Relaxed crystal structures

Cu5FeRh6O13 (P3m1), relaxed in r2SCAN+U:
{"group": "P3m1", "cell": {"a": 3.129, "c": 34.332}, "sites": [["Fe", "1a", 0, 0, -0.0005], ["O", "1c", "2/3", "1/3", -0.0011], ["O", "1a", 0, 0, 0.06], ["Rh", "1c", "2/3", "1/3", 0.0889], ["O", "1b", "1/3", "2/3", 0.1174], ["Cu", "1b", "1/3", "2/3", 0.1711], ["O", "1b", "1/3", "2/3", 0.2248], ["Rh", "1a", 0, 0, 0.2533], ["O", "1c", "2/3", "1/3", 0.2819], ["Cu", "1c", "2/3", "1/3", 0.3356], ["O", "1c", "2/3", "1/3", 0.3893], ["Rh", "1b", "1/3", "2/3", 0.4178], ["O", "1a", 0, 0, 0.4463], ["Cu", "1a", 0, 0, 0.5], ["O", "1a", 0, 0, 0.5537], ["Rh", "1c", "2/3", "1/3", 0.5823], ["O", "1b", "1/3", "2/3", 0.6108], ["Cu", "1b", "1/3", "2/3", 0.6645], ["O", "1b", "1/3", "2/3", 0.7182], ["Rh", "1a", 0, 0, 0.7467], ["O", "1c", "2/3", "1/3", 0.7753], ["Cu", "1c", "2/3", "1/3", 0.829], ["O", "1c", "2/3", "1/3", 0.8826], ["Rh", "1b", "1/3", "2/3", 0.9112], ["O", "1a", 0, 0, 0.9394]]}
